Relaxed point defects in Ba2Y2Si2O9 (P21/c)

Each is one defect in a periodic cell, named by the atoms that it adds and removes. Nearby atoms may have rearranged, and its site needn't be the most stable one. Unless it was free, the lattice is the bulk crystal's, which may come from another functional.

Si in place of one O atom (Ba16O71Si17Y16, charge +3, atomic moments summing to 0.5 μB), loosely relaxed in r2SCAN:
120
Lattice="-3.8901 0 -10.4359 0 -11.584 0 -15.2718 0 -0.0213" pbc="T T T"
O -14.185 -8.377 -10.334
O -11.082 -8.492 -10.157
O -18.859 -8.841 -10.026
Y -14.301 -4.436 -9.978
Y -18.136 -4.572 -9.759
Y -6.514 -4.555 -9.832
Y -10.612 -4.505 -9.841
O -10.367 -10.881 -9.359
O -12.524 -5.674 -9.389
O -14.427 -10.828 -9.271
O -16.384 -8.946 -9.35
O -8.718 -8.757 -9.348
O -4.79 -5.772 -9.267
O -16.143 -5.651 -9.313
O -8.536 -5.526 -9.35
Si -14.736 -9.26 -9.087
Si -7.105 -9.149 -9.119
Si -10.284 -9.306 -9.031
O -6.98 -10.741 -8.79
Si -17.936 -9.284 -8.804
Ba -8.692 -1.215 -8.82
Ba -16.229 -1.126 -8.811
Ba -12.418 -0.96 -8.814
Ba -4.787 -0.962 -8.677
O -18.042 -10.843 -8.347
O -14.262 -2.968 -8.197
O -6.572 -2.923 -8.155
O -18.244 -2.869 -8.084
O -10.713 -2.927 -8.119
O -6.734 -8.422 -7.715
O -14.346 -8.724 -7.617
O -10.567 -8.857 -7.498
O -2.818 -8.497 -7.36
Ba -12.464 -6.833 -6.997
Ba -8.65 -6.706 -6.954
Ba -16.167 -6.707 -6.902
Ba -4.793 -6.767 -6.825
Si -14.565 -3.49 -6.694
Si -10.274 -3.484 -6.682
Si -6.99 -3.438 -6.675
Si -2.578 -3.385 -6.584
Y -7.379 -10.219 -6.498
O -10.57 -5.039 -6.464
O -8.631 -3.134 -6.548
O -8.98 -0.009 -6.47
O -12.345 -11.489 -6.36
O -14.256 -5.027 -6.391
O -6.707 -4.986 -6.389
O -2.893 -4.944 -6.362
O -16.197 -3.153 -6.402
O -16.017 -0.023 -6.366
Y -2.345 -10.253 -5.973
Y -14.196 -10.331 -5.943
Y -10.689 -10.218 -5.69
O -13.972 -2.566 -5.497
O -6.488 -2.465 -5.463
O -10.718 -2.605 -5.387
O -3.118 -2.422 -5.366
Si -5.149 -10.531 -5.207
O -8.539 -8.98 -5.201
O -15.919 -9.008 -5.144
O -12.701 -9.01 -4.99
O -5.341 -8.927 -4.762
Y -8.814 -1.426 -4.798
Y -15.863 -1.445 -4.694
Y -12.377 -1.3 -4.564
O -6.465 -11.349 -4.524
O -3.823 -11.146 -4.459
Y -4.853 -1.603 -4.297
O -2.875 -8.469 -4.123
O -16.204 -6.573 -4.115
O -8.731 -6.575 -4.102
O -10.457 -0.161 -4.057
O -14.204 -0.135 -4.141
O -12.399 -6.574 -3.97
O -10.563 -8.555 -3.868
Si -16.502 -8.132 -3.896
Si -8.951 -8.144 -3.861
O -4.702 -6.522 -3.916
Si -12.176 -8.139 -3.723
Si -4.433 -8.073 -3.675
Ba -10.574 -4.754 -3.578
Ba -6.763 -4.939 -3.511
Ba -2.755 -4.811 -3.533
Ba -14.284 -4.873 -3.432
O -8.513 -2.808 -3.029
O -4.806 -3.296 -2.897
O -12.544 -2.876 -2.911
O -16.185 -2.761 -2.87
O -8.403 -8.671 -2.443
O -16.125 -8.647 -2.424
O -12.583 -8.669 -2.247
O -4.718 -8.63 -2.195
O -4.699 -0.92 -1.999
Ba -2.807 -10.59 -1.897
Ba -14.402 -10.628 -1.795
Ba -10.487 -10.555 -1.672
Ba -6.654 -10.518 -1.715
Si -4.521 -2.465 -1.528
Si -8.874 -2.309 -1.519
Si -12.148 -2.321 -1.448
O -10.507 -2.616 -1.288
Si -1.294 -2.349 -1.325
O -8.546 -0.753 -1.274
O -10.503 -5.909 -1.214
O -12.433 -0.749 -1.235
O -6.592 -5.973 -1.091
O -2.77 -5.957 -1.107
O -2.934 -2.749 -1.083
O -14.213 -6.066 -1.008
O -1.076 -0.808 -0.901
Y -8.566 -7.103 -0.676
Y -0.863 -7.219 -0.581
Y -12.257 -7.098 -0.565
Y -4.681 -7.012 -0.573
O -8.346 -3.268 -0.329
O -5.377 -2.933 -0.278
O -0.672 -3.337 -0.203
O -12.685 -3.213 -0.21
O -2.598 -8.575 -0.027

Si in place of one O atom (Ba16O71Si17Y16, charge +1, atomic moments summing to 0.5 μB), loosely relaxed in r2SCAN:
120
Lattice="-3.8901 0 -10.4359 0 -11.584 0 -15.2718 0 -0.0213" pbc="T T T"
O -18.313 -8.481 -10.448
O -14.237 -8.39 -10.252
O -6.439 -8.368 -10.227
O -10.997 -8.448 -10.143
O -17.721 -11.085 -9.95
Y -14.253 -4.498 -9.911
Y -6.585 -4.468 -9.858
Y -18.177 -4.451 -9.829
Y -10.575 -4.481 -9.771
Si -17.88 -9.602 -9.344
O -12.501 -5.689 -9.32
O -4.82 -5.656 -9.258
O -16.214 -5.557 -9.315
O -8.537 -5.528 -9.283
O -10.416 -10.858 -9.237
O -6.829 -10.805 -9.216
O -8.674 -8.803 -9.242
O -14.405 -10.82 -9.087
Si -10.271 -9.277 -8.974
Si -14.711 -9.243 -8.958
Si -7.058 -9.221 -9.005
O -16.367 -8.93 -8.979
Ba -4.684 -0.945 -8.922
Ba -16.187 -1.168 -8.732
Ba -8.63 -1.08 -8.687
Ba -12.386 -0.984 -8.735
O -14.236 -2.994 -8.162
O -6.576 -2.913 -8.152
O -10.662 -2.899 -8.072
O -3.023 -2.882 -8.08
Si -4.083 -9.361 -7.598
O -10.606 -8.777 -7.466
O -14.241 -8.654 -7.529
O -6.721 -8.683 -7.517
Ba -16.292 -6.839 -6.955
Ba -12.442 -6.796 -6.901
Ba -8.632 -6.836 -6.897
O -4.53 -10.83 -6.786
Ba -4.918 -6.499 -6.713
Si -14.618 -3.51 -6.671
Si -10.223 -3.416 -6.611
Si -6.985 -3.365 -6.644
Si -2.626 -3.413 -6.611
O -16.25 -3.097 -6.471
O -8.602 -2.952 -6.467
O -16.248 -11.518 -6.393
O -8.66 -11.443 -6.365
O -14.425 -5.087 -6.445
O -10.434 -5.002 -6.443
O -2.861 -4.989 -6.404
O -12.328 -11.497 -6.28
O -6.879 -4.936 -6.334
Y -14.251 -10.371 -5.956
Y -6.764 -10.242 -5.824
Y -10.507 -10.283 -5.729
Y -2.566 -10.304 -5.532
O -6.322 -2.477 -5.473
O -14.038 -2.635 -5.443
O -3.183 -2.536 -5.371
O -10.773 -2.589 -5.339
O -8.399 -9.001 -5.073
O -15.994 -9.056 -5.018
O -12.826 -9.092 -4.859
O -5.382 -9.02 -4.665
Y -16.154 -1.441 -4.736
Y -8.608 -1.304 -4.68
Y -12.403 -1.295 -4.451
Y -4.793 -1.323 -4.271
O -14.419 -0.208 -4.252
O -16.345 -6.557 -4.155
O -6.705 -0.138 -4.172
O -10.553 -8.471 -4.056
O -12.427 -6.572 -4.06
O -10.368 -0.102 -4.058
O -2.945 -8.512 -3.987
O -8.633 -6.577 -4
O -2.782 -0.187 -4.036
O -4.772 -6.545 -3.866
Si -16.588 -8.101 -3.832
Si -12.159 -8.126 -3.755
Si -8.932 -8.14 -3.813
Si -4.56 -8.125 -3.634
Ba -10.536 -4.79 -3.584
Ba -14.355 -4.874 -3.534
Ba -2.892 -4.771 -3.526
Ba -6.768 -4.822 -3.429
O -12.484 -3.153 -2.958
O -16.254 -2.874 -2.957
O -4.867 -3.071 -2.891
O -8.61 -2.819 -2.934
O -8.555 -8.691 -2.345
O -0.916 -8.57 -2.33
O -12.427 -8.59 -2.23
O -4.77 -8.612 -2.097
Ba -14.35 -10.543 -2.04
O -12.376 -0.794 -2.001
O -4.734 -0.762 -1.799
Ba -6.717 -10.546 -1.729
Ba -10.512 -10.554 -1.643
Ba -2.824 -10.491 -1.617
Si -12.2 -2.344 -1.593
Si -4.556 -2.335 -1.477
Si -8.959 -2.323 -1.428
Si -1.323 -2.338 -1.446
O -1.032 -0.778 -1.215
O -14.241 -5.906 -1.074
O -10.514 -5.929 -1.15
O -2.814 -5.897 -1.108
O -2.955 -2.672 -1.123
O -10.6 -2.633 -1.135
O -8.638 -0.772 -1.147
O -6.599 -5.939 -1.033
Y -8.577 -7.11 -0.631
Y -0.858 -7.104 -0.556
Y -12.398 -7.1 -0.505
Y -4.685 -7.022 -0.491
O -8.381 -3.293 -0.264
O -12.968 -2.881 -0.288
O -0.737 -3.249 -0.241
O -5.325 -2.91 -0.206

Si in place of one O atom (Ba16O71Si17Y16, charge +5, atomic moments summing to 0.4 μB), relaxed in r2SCAN:
120
Lattice="-3.8901 0 -10.4359 0 -11.584 0 -15.2718 0 -0.0213" pbc="T T T"
O -6.589 -8.47 -10.422
O -14.181 -8.389 -10.308
O -18.926 -8.855 -10.149
O -11.052 -8.516 -10.115
Y -14.287 -4.475 -9.985
Y -6.546 -4.493 -9.905
Y -18.136 -4.588 -9.836
Y -10.621 -4.491 -9.83
O -16.43 -8.971 -9.452
O -4.84 -5.753 -9.356
O -12.517 -5.684 -9.382
O -16.163 -5.655 -9.332
O -8.513 -5.55 -9.349
O -10.386 -10.866 -9.153
O -14.468 -10.839 -9.227
O -8.718 -8.755 -9.25
Si -14.786 -9.269 -9.088
Si -7.106 -9.145 -9.056
O -6.889 -10.751 -8.911
Si -17.992 -9.267 -8.924
Si -10.284 -9.271 -8.922
Ba -16.265 -1.139 -8.853
Ba -4.758 -1.075 -8.792
Ba -8.679 -1.198 -8.737
Ba -12.46 -0.986 -8.734
O -18.107 -10.823 -8.441
O -14.258 -2.978 -8.245
O -6.578 -2.968 -8.136
O -3.022 -2.952 -8.091
O -10.712 -2.93 -8.136
O -14.461 -8.718 -7.606
O -6.663 -8.499 -7.642
O -2.88 -8.457 -7.492
O -10.578 -8.756 -7.419
Ba -12.479 -6.848 -6.996
Ba -4.821 -6.65 -6.982
Ba -16.191 -6.704 -6.905
Ba -8.611 -6.734 -6.857
Si -14.567 -3.51 -6.753
Si -10.299 -3.505 -6.698
Si -7.008 -3.413 -6.634
Si -2.589 -3.411 -6.611
O -10.559 -5.063 -6.484
O -16.205 -3.193 -6.504
O -8.66 -3.135 -6.542
O -8.75 -11.507 -6.371
O -14.255 -5.031 -6.412
O -16.165 -0.008 -6.362
O -12.358 -11.462 -6.34
Y -7.011 -10.265 -6.297
O -2.921 -4.952 -6.294
O -6.697 -4.934 -6.25
Y -2.516 -10.233 -6.153
Y -14.253 -10.322 -5.954
Y -10.618 -10.237 -5.718
O -14.021 -2.536 -5.564
O -6.561 -2.357 -5.455
O -10.786 -2.609 -5.427
O -3.039 -2.387 -5.401
O -16.04 -9.092 -5.14
O -8.313 -8.99 -5.131
O -5.079 -8.965 -5.128
O -12.717 -9.056 -4.975
Y -15.895 -1.538 -4.825
Y -8.903 -1.47 -4.815
Y -12.426 -1.276 -4.568
Y -4.817 -1.554 -4.44
O -3.56 -11.101 -4.273
O -2.873 -8.085 -4.262
O -6.257 -11.201 -4.19
O -14.348 -0.156 -4.167
Si -4.948 -10.293 -4.106
O -10.5 -0.17 -4.075
O -10.492 -8.576 -3.978
O -16.039 -6.608 -4.027
O -12.339 -6.59 -4.036
O -8.669 -6.596 -4.011
Si -16.5 -8.134 -3.912
Si -4.428 -7.993 -3.888
Si -8.866 -8.179 -3.827
Si -12.109 -8.15 -3.775
O -4.944 -6.558 -3.62
Ba -2.79 -4.873 -3.561
Ba -10.559 -4.782 -3.584
Ba -14.224 -4.875 -3.472
Ba -6.833 -4.801 -3.382
O -4.754 -3.189 -2.964
O -12.532 -2.872 -2.952
O -16.257 -2.821 -2.994
O -8.57 -2.725 -3.012
O -4.787 -9.228 -2.78
O -1.037 -8.773 -2.428
O -8.404 -8.737 -2.386
O -12.484 -8.65 -2.28
O -4.721 -0.821 -1.979
Ba -14.292 -10.563 -1.845
Ba -10.506 -10.541 -1.681
Si -4.515 -2.382 -1.566
Ba -2.726 -10.648 -1.492
Si -12.173 -2.326 -1.478
Si -8.938 -2.325 -1.481
Ba -6.829 -10.652 -1.397
Si -1.264 -2.37 -1.442
O -10.552 -2.681 -1.252
O -12.422 -0.744 -1.291
O -10.484 -5.934 -1.224
O -2.83 -5.943 -1.149
O -2.914 -2.625 -1.11
O -8.659 -0.783 -1.131
O -0.921 -0.825 -1.126
O -14.22 -6.104 -1.049
O -6.586 -5.998 -1.039
Y -0.895 -7.189 -0.671
Y -8.561 -7.125 -0.658
Y -12.239 -7.104 -0.592
Y -4.696 -6.966 -0.493
O -8.345 -3.336 -0.375
O -0.679 -3.347 -0.296
O -12.782 -3.18 -0.254
O -5.332 -2.924 -0.31

Si in place of one O atom (Ba16O71Si17Y16, charge -1, atomic moments summing to 0.4 μB), loosely relaxed in r2SCAN:
120
Lattice="-3.8901 0 -10.4359 0 -11.584 0 -15.2718 0 -0.0213" pbc="T T T"
O -6.866 -8.328 -10.312
O -10.366 -8.299 -10.236
O -13.109 -9.092 -10.072
O -4.086 -9.018 -9.982
Si -16.251 -8.945 -9.87
Y -14.146 -4.547 -9.851
Y -6.616 -4.502 -9.887
Y -10.525 -4.488 -9.83
Y -18.249 -4.448 -9.828
O -16.199 -5.413 -9.599
O -6.734 -10.861 -9.384
O -8.562 -5.58 -9.439
O -10.506 -10.83 -9.315
O -12.396 -5.752 -9.285
O -4.887 -5.73 -9.286
Si -10.193 -9.285 -8.952
Si -7.007 -9.309 -9.016
Si -18.251 -9.402 -8.884
Si -14.223 -9.429 -8.943
Ba -16.248 -0.956 -8.823
Ba -8.627 -1.008 -8.785
O -8.593 -9.187 -8.583
Ba -12.32 -1.057 -8.616
Ba -4.875 -1.036 -8.624
O -18.291 -10.954 -8.384
O -14.167 -10.953 -8.367
O -6.723 -2.975 -8.15
O -14.318 -2.918 -8.212
O -10.538 -2.972 -8.088
O -18.236 -2.874 -8.126
O -6.321 -8.796 -7.646
O -14.185 -8.509 -7.598
O -10.821 -8.762 -7.544
O -3.016 -8.562 -7.45
Ba -16.224 -6.829 -7.13
Ba -8.543 -6.851 -7.035
Ba -12.411 -6.76 -6.844
Ba -4.816 -6.782 -6.836
Si -14.63 -3.42 -6.699
Si -10.209 -3.471 -6.596
Si -6.987 -3.444 -6.618
Si -2.611 -3.422 -6.63
O -14.356 -4.999 -6.515
O -2.866 -5.009 -6.503
O -8.62 -11.509 -6.412
O -10.426 -5.055 -6.411
O -6.724 -5.011 -6.371
O -16.249 -3.114 -6.393
O -16.228 -0.011 -6.406
O -8.6 -3.109 -6.31
O -12.271 -11.423 -6.172
O -4.803 -11.379 -6.133
Y -2.762 -10.402 -5.975
Y -14.298 -10.335 -6.029
Y -10.408 -10.292 -5.821
Y -6.688 -10.238 -5.834
O -14.002 -2.537 -5.5
O -6.357 -2.505 -5.466
O -10.848 -2.601 -5.396
O -3.211 -2.574 -5.395
O -16.105 -9.084 -5.218
O -8.477 -8.982 -5.195
O -13.003 -8.752 -4.987
O -5.549 -8.62 -4.854
Y -16.191 -1.32 -4.693
Y -8.549 -1.3 -4.677
Y -12.405 -1.22 -4.446
Y -4.782 -1.184 -4.416
O -16.376 -6.591 -4.315
O -3.051 -8.487 -4.197
O -8.686 -6.527 -4.221
O -14.399 -0.093 -4.18
O -10.614 -8.447 -4.111
O -10.324 -0.081 -4.093
O -6.824 -0.072 -4.084
O -2.719 -0.109 -4.123
Si -16.669 -8.146 -4.021
Si -8.963 -8.076 -3.94
Si -12.22 -8.095 -3.766
Si -4.603 -8.135 -3.663
O -12.381 -6.482 -3.606
Ba -14.455 -4.819 -3.637
Ba -10.464 -4.695 -3.591
Ba -2.884 -4.743 -3.61
Ba -6.746 -4.8 -3.52
O -4.735 -6.542 -3.377
O -12.527 -3.135 -2.956
O -4.85 -3.063 -2.936
O -16.247 -2.858 -2.904
O -8.64 -2.771 -2.863
O -8.517 -8.57 -2.469
O -0.991 -8.576 -2.485
O -12.513 -8.71 -2.309
O -4.817 -8.867 -2.234
O -12.329 -0.758 -1.914
Ba -14.402 -10.548 -1.841
Ba -10.46 -10.447 -1.788
O -4.765 -0.72 -1.813
Ba -2.786 -10.536 -1.705
Ba -6.817 -10.592 -1.64
Si -12.261 -2.343 -1.572
Si -4.57 -2.302 -1.543
Si -9.048 -2.328 -1.352
Si -1.322 -2.329 -1.386
O -2.761 -5.865 -1.178
Y -12.382 -6.661 -1.056
O -10.266 -5.994 -1.149
O -14.448 -5.94 -1.131
O -6.671 -5.875 -1.133
O -10.68 -2.757 -1.105
O -2.974 -2.602 -1.116
O -0.948 -0.796 -1.125
O -8.823 -0.781 -1.008
Y -4.726 -6.989 -0.819
Y -8.392 -7.209 -0.567
Y -1.026 -7.193 -0.575
O -5.357 -2.872 -0.266
O -13.17 -2.779 -0.334
O -8.416 -3.283 -0.2
O -0.815 -3.279 -0.177

Si in place of one O atom (Ba16O71Si17Y16, charge -3, atomic moments summing to 0.5 μB), loosely relaxed in r2SCAN:
120
Lattice="-3.8901 0 -10.4359 0 -11.584 0 -15.2718 0 -0.0213" pbc="T T T"
O -6.869 -8.329 -10.298
O -10.366 -8.289 -10.233
O -13.155 -9.026 -10.003
Si -16.288 -9.196 -9.931
O -4.142 -9.055 -9.873
Y -14.141 -4.512 -9.877
Y -6.674 -4.454 -9.929
Y -18.259 -4.484 -9.816
Y -10.52 -4.473 -9.845
O -16.135 -5.297 -9.607
O -6.738 -10.877 -9.379
O -10.511 -10.83 -9.359
O -8.589 -5.579 -9.437
O -12.369 -5.703 -9.324
O -5.028 -5.663 -9.297
Si -10.19 -9.293 -8.964
Si -7.001 -9.321 -9.012
Si -14.309 -9.399 -8.898
Si -18.228 -9.401 -8.816
Ba -16.256 -0.899 -8.823
Ba -12.332 -1.041 -8.663
Ba -8.642 -0.985 -8.719
O -8.593 -9.216 -8.6
Ba -4.849 -1.03 -8.647
O -18.307 -10.972 -8.294
O -14.139 -10.936 -8.314
O -14.309 -2.876 -8.229
O -6.715 -2.947 -8.158
O -10.57 -2.965 -8.069
O -3.011 -2.924 -8.067
O -10.811 -8.785 -7.554
O -6.348 -8.807 -7.627
O -14.202 -8.528 -7.51
O -3.052 -8.647 -7.32
Ba -16.298 -6.866 -7.249
Ba -8.515 -6.87 -7.034
Ba -4.748 -6.761 -6.954
Ba -12.428 -6.762 -6.932
Si -14.637 -3.428 -6.735
O -14.391 -5.013 -6.627
Si -10.193 -3.481 -6.59
Si -6.976 -3.43 -6.631
Si -2.615 -3.416 -6.586
O -8.661 -11.473 -6.391
O -10.369 -5.068 -6.433
O -6.734 -5 -6.387
O -16.248 -3.097 -6.407
O -16.209 -0.026 -6.38
O -2.876 -4.982 -6.339
O -8.588 -3.062 -6.347
O -12.252 -11.545 -6.216
O -4.832 -11.375 -6.089
Y -14.27 -10.377 -6.039
Y -2.758 -10.428 -5.949
Y -10.54 -10.246 -5.761
Y -6.715 -10.23 -5.812
O -13.985 -2.607 -5.502
O -6.332 -2.519 -5.466
O -10.81 -2.648 -5.35
O -3.176 -2.521 -5.361
O -8.522 -8.969 -5.173
O -16.037 -9.136 -5.112
O -12.633 -9.004 -5.108
O -5.565 -8.608 -4.84
Y -16.188 -1.33 -4.676
Y -8.605 -1.275 -4.68
Y -12.413 -1.273 -4.437
Y -4.794 -1.182 -4.4
O -16.383 -6.608 -4.304
O -3.042 -8.512 -4.187
O -12.385 -6.46 -4.192
O -8.629 -6.514 -4.201
O -14.368 -0.132 -4.187
O -10.367 -0.08 -4.088
O -6.855 -0.076 -4.071
O -2.719 -0.126 -4.077
Si -16.661 -8.157 -3.985
O -10.551 -8.386 -3.857
Si -8.908 -8.058 -3.889
Si -12.187 -8.037 -3.903
Si -4.593 -8.139 -3.665
Ba -14.445 -4.882 -3.692
Ba -10.491 -4.761 -3.573
Ba -2.859 -4.743 -3.586
Ba -6.722 -4.796 -3.547
O -4.717 -6.55 -3.356
O -12.546 -3.196 -2.936
O -4.858 -3.065 -2.913
O -16.198 -2.873 -2.901
O -8.653 -2.782 -2.895
O -12.767 -8.417 -2.471
O -8.382 -8.552 -2.446
O -1.026 -8.547 -2.424
O -4.805 -8.874 -2.232
O -12.316 -0.793 -1.991
Ba -14.363 -10.483 -1.847
Ba -10.517 -10.372 -1.785
O -4.777 -0.714 -1.818
Ba -2.766 -10.534 -1.691
Ba -6.816 -10.587 -1.647
Si -12.276 -2.358 -1.576
Si -4.548 -2.287 -1.537
Si -9.061 -2.311 -1.395
Si -1.278 -2.316 -1.397
O -14.461 -5.894 -1.169
O -2.781 -5.867 -1.179
O -2.941 -2.561 -1.164
O -0.904 -0.779 -1.153
O -10.307 -6.054 -1.144
O -6.666 -5.856 -1.145
O -10.678 -2.77 -1.128
O -8.863 -0.752 -1.08
Y -4.722 -6.986 -0.825
Y -12.453 -6.765 -0.847
Y -8.404 -7.209 -0.553
Y -0.993 -7.193 -0.491
O -13.168 -2.74 -0.312
O -8.387 -3.231 -0.237
O -0.816 -3.248 -0.161
O -5.28 -2.865 -0.229

Si in place of one Y atom (Ba16O72Si17Y15, charge +1), loosely relaxed in r2SCAN:
120
Lattice="-3.8901 0 -10.4359 0 -11.584 0 -15.2718 0 -0.0213" pbc="T T T"
O -6.531 -8.489 -10.325
O -14.247 -8.391 -10.265
O -10.936 -8.366 -10.148
Y -14.314 -4.436 -9.951
Y -6.762 -4.472 -9.935
Y -18.209 -4.541 -9.766
Y -10.576 -4.484 -9.833
O -18.202 -10.815 -9.399
O -12.52 -5.649 -9.361
O -10.536 -10.828 -9.252
O -16.152 -5.609 -9.261
O -8.615 -5.613 -9.312
O -4.954 -5.552 -9.303
O -8.687 -8.882 -9.211
O -3.651 -8.188 -9.179
O -6.818 -10.871 -9.135
O -14.535 -10.816 -9.137
O -16.441 -8.845 -9.065
Si -10.301 -9.263 -8.968
Si -7.068 -9.289 -9.032
Si -14.787 -9.234 -8.986
Ba -16.351 -1.128 -8.936
Ba -4.843 -1.033 -8.892
Ba -8.701 -1.05 -8.775
Si -17.999 -9.395 -8.678
Ba -12.473 -0.966 -8.743
O -14.296 -2.957 -8.22
O -6.701 -2.925 -8.243
O -10.643 -2.909 -8.122
O -3.064 -2.902 -8.089
O -14.294 -8.661 -7.56
O -6.642 -8.698 -7.589
O -10.631 -8.751 -7.462
O -2.833 -9.488 -6.979
Ba -4.787 -6.856 -6.924
Ba -12.467 -6.751 -6.932
Ba -8.574 -6.822 -6.917
Ba -16.256 -6.839 -6.811
Si -14.653 -3.47 -6.721
Si -10.229 -3.45 -6.661
Si -6.976 -3.442 -6.729
Si -2.644 -3.438 -6.625
O -16.743 -0.064 -6.564
O -4.414 -11.542 -6.456
O -10.471 -5.028 -6.47
O -6.72 -5.007 -6.467
O -2.892 -5.019 -6.455
O -16.274 -3.109 -6.515
O -8.689 -11.421 -6.391
O -14.38 -5.016 -6.399
O -8.6 -3.076 -6.438
O -12.361 -11.415 -6.323
Si -2.908 -10.94 -6.074
Y -14.263 -10.183 -5.857
Y -6.709 -10.227 -5.878
Y -10.521 -10.24 -5.719
O -14.098 -2.484 -5.556
O -6.327 -2.502 -5.583
O -10.813 -2.59 -5.422
O -3.124 -2.562 -5.341
O -8.366 -8.981 -5.075
O -12.695 -9.028 -4.92
O -5.242 -8.97 -4.89
O -15.751 -8.898 -4.922
Y -16.16 -1.408 -4.817
Y -8.61 -1.298 -4.747
Y -12.431 -1.263 -4.618
O -2.856 -11.343 -4.453
Y -4.826 -1.275 -4.53
O -14.46 -0.126 -4.246
O -6.734 -0.121 -4.215
O -10.452 -0.136 -4.071
O -16.236 -6.485 -4.006
O -12.378 -6.549 -3.991
O -8.661 -6.544 -4.01
O -4.793 -6.534 -4.012
O -10.516 -8.5 -3.941
O -2.852 -8.341 -3.889
Si -16.492 -8.065 -3.757
Si -8.892 -8.119 -3.804
Si -4.492 -8.103 -3.758
Si -12.129 -8.108 -3.712
Ba -6.694 -4.819 -3.554
Ba -2.911 -4.814 -3.553
Ba -10.529 -4.719 -3.587
Ba -14.316 -4.858 -3.392
O -16.22 -2.825 -3.087
O -12.524 -2.888 -2.97
O -4.854 -2.947 -2.962
O -8.522 -2.794 -2.999
O -8.47 -8.663 -2.345
O -16.078 -8.567 -2.26
O -12.497 -8.618 -2.212
O -4.853 -8.613 -2.243
Ba -2.818 -10.413 -1.853
Ba -14.356 -10.61 -1.825
Ba -6.675 -10.568 -1.742
Ba -10.471 -10.524 -1.672
O -4.632 -0.728 -1.6
Si -12.139 -2.348 -1.503
Si -8.884 -2.304 -1.494
Si -4.466 -2.329 -1.521
Si -1.247 -2.337 -1.544
O -10.511 -2.676 -1.276
O -12.399 -0.764 -1.346
O -1.053 -0.755 -1.335
O -10.526 -5.912 -1.176
O -2.855 -2.746 -1.241
O -8.624 -0.744 -1.204
O -2.901 -5.971 -1.11
O -6.627 -5.931 -1.101
O -14.243 -6.088 -0.952
Y -8.563 -7.072 -0.653
Y -12.28 -7.066 -0.475
Y -4.775 -7.119 -0.529
Y -0.956 -7.124 -0.432
O -0.535 -3.216 -0.396
O -12.724 -3.211 -0.266
O -8.311 -3.229 -0.297
O -5.126 -3.055 -0.242
